Relaxed structures: Pm-3m BaMoO3(110) on Im-3m W(110)

2 cells of BaMoO3(110) on 6 of W(110), with [1-10] along [1-1-1]; the film is strained by −4.0% and −4.0% in the plane and +3.4% along its normal. The learned potential PET-MAD placed the film on the substrate, for up to three pairs of terminations. DFT then relaxed up to 6 Å on each side of the interface, with the rest of the substrate held and the rest of the film rigid, and the same atoms of each slab alone.

The interface (10 Ba, 10 Mo, 30 O and 36 W atoms), relaxed in r2SCAN+rVV10:
86
Lattice="-5.4713 0 0 0 -7.7376 0 0 0 40.32" pbc="T T F"
W -4.559 -6.445 6.634
W -1.823 -6.445 6.634
W -5.47 -3.866 6.634
W -2.735 -3.866 6.634
W -3.647 -1.287 6.634
W -0.911 -1.287 6.634
W -5.47 -7.736 8.785
W -2.734 -7.736 8.785
W -3.646 -5.157 8.785
W -0.911 -5.157 8.785
W -4.558 -2.578 8.785
W -1.823 -2.578 8.785
W -4.559 -6.448 11.013
W -1.824 -6.448 11.013
W -2.736 -3.869 11.013
W 0 -3.869 11.013
W -3.647 -1.29 11.013
W -0.912 -1.29 11.013
W -3.655 -5.153 13.238
W -0.916 -5.154 13.246
W -1.821 -2.576 13.249
W -5.462 -0.012 13.245
W -2.729 -0.003 13.245
W -4.554 -2.583 13.255
W -1.819 -6.447 15.432
W -4.563 -6.469 15.454
W -2.723 -3.864 15.51
W -0.01 -3.867 15.498
W -3.632 -1.303 15.502
W -0.908 -1.286 15.513
W -3.598 -5.188 17.607
W -0.084 -7.727 17.69
W -0.968 -5.176 17.722
W -4.557 -2.587 17.66
W -2.745 -0.001 17.677
W -1.7 -2.601 17.893
O -4.078 -0.725 19.055
O -4.051 -4.161 19.25
O -2.181 -2.467 20.03
Mo -2.2 -4.458 20.073
Mo -2.282 -0.51 20.299
O -2.376 -6.33 20.582
Ba -5.007 -6.325 20.701
Ba -5.038 -2.426 20.812
O -0.986 -4.362 21.882
O -0.959 -0.529 21.952
O -3.748 -4.345 22.148
O -3.66 -0.563 22.069
Ba -2.399 -6.307 23.35
Ba -2.395 -2.468 23.411
O -5.143 -6.315 23.496
Mo -5.15 -4.39 23.489
O -5.154 -2.455 23.548
Mo -5.141 -0.514 23.498
O -1.075 -4.393 24.943
O -1.054 -0.509 24.938
O -3.807 -4.39 24.969
O -3.788 -0.514 24.956
Ba -5.141 -6.32 26.402
O -2.403 -6.321 26.401
Mo -2.406 -4.386 26.401
Ba -5.141 -2.452 26.402
O -2.403 -2.453 26.401
Mo -2.406 -0.518 26.401
O -3.772 -4.385 27.875
O -1.039 -4.387 27.875
O -3.772 -0.516 27.875
O -1.039 -0.518 27.875
Ba -2.393 -6.323 29.345
Ba -2.393 -2.454 29.345
O -5.138 -6.321 29.353
Mo -5.151 -4.386 29.352
O -5.138 -2.452 29.353
Mo -5.151 -0.517 29.352
O -3.73 -4.388 30.761
O -1.012 -4.389 30.836
O -3.73 -0.519 30.761
O -1.012 -0.52 30.836
O -2.414 -6.322 32.261
Mo -2.573 -4.388 32.312
O -2.414 -2.453 32.261
Mo -2.573 -0.519 32.312
Ba -5.222 -6.322 32.42
Ba -5.222 -2.453 32.42
O -3.713 -4.387 33.678
O -3.713 -0.518 33.678

The strained slab of Pm-3m BaMoO3(110) alone (10 Ba, 10 Mo and 30 O atoms), relaxed in r2SCAN+rVV10:
50
Lattice="-5.4713 0 0 0 -7.7376 0 0 0 28" pbc="T T F"
O -3.812 -4.297 6.747
O -3.812 -0.429 6.747
Ba -5.295 -6.232 7.931
Ba -5.295 -2.363 7.931
O -2.51 -6.232 8.124
Mo -2.635 -4.298 8.098
O -2.51 -2.363 8.125
Mo -2.635 -0.429 8.098
O -1.086 -4.298 9.549
O -1.085 -0.429 9.549
O -3.779 -4.297 9.712
O -3.779 -0.429 9.712
O -5.223 -6.232 11.044
Mo -5.237 -4.297 11.033
O -5.223 -2.363 11.044
Mo -5.237 -0.429 11.033
Ba -2.476 -6.232 11.052
Ba -2.476 -2.363 11.052
O -1.111 -4.297 12.515
O -1.111 -0.429 12.515
O -3.849 -4.297 12.555
O -3.849 -0.429 12.555
Ba -5.196 -6.231 13.996
O -2.458 -6.232 13.995
Mo -2.461 -4.297 13.996
Ba -5.196 -2.362 13.996
O -2.458 -2.363 13.995
Mo -2.461 -0.428 13.996
O -3.827 -4.295 15.469
O -1.094 -4.298 15.469
O -3.827 -0.426 15.469
O -1.094 -0.429 15.469
O -5.193 -6.232 16.947
Ba -2.448 -6.234 16.939
Mo -5.206 -4.297 16.947
O -5.193 -2.363 16.947
Ba -2.448 -2.365 16.939
Mo -5.206 -0.428 16.947
O -3.785 -4.298 18.356
O -1.067 -4.3 18.431
O -3.785 -0.429 18.356
O -1.067 -0.431 18.431
O -2.469 -6.233 19.856
Mo -2.628 -4.299 19.906
O -2.469 -2.364 19.856
Mo -2.628 -0.43 19.906
Ba -5.277 -6.233 20.014
Ba -5.277 -2.364 20.014
O -3.768 -4.297 21.273
O -3.768 -0.429 21.273
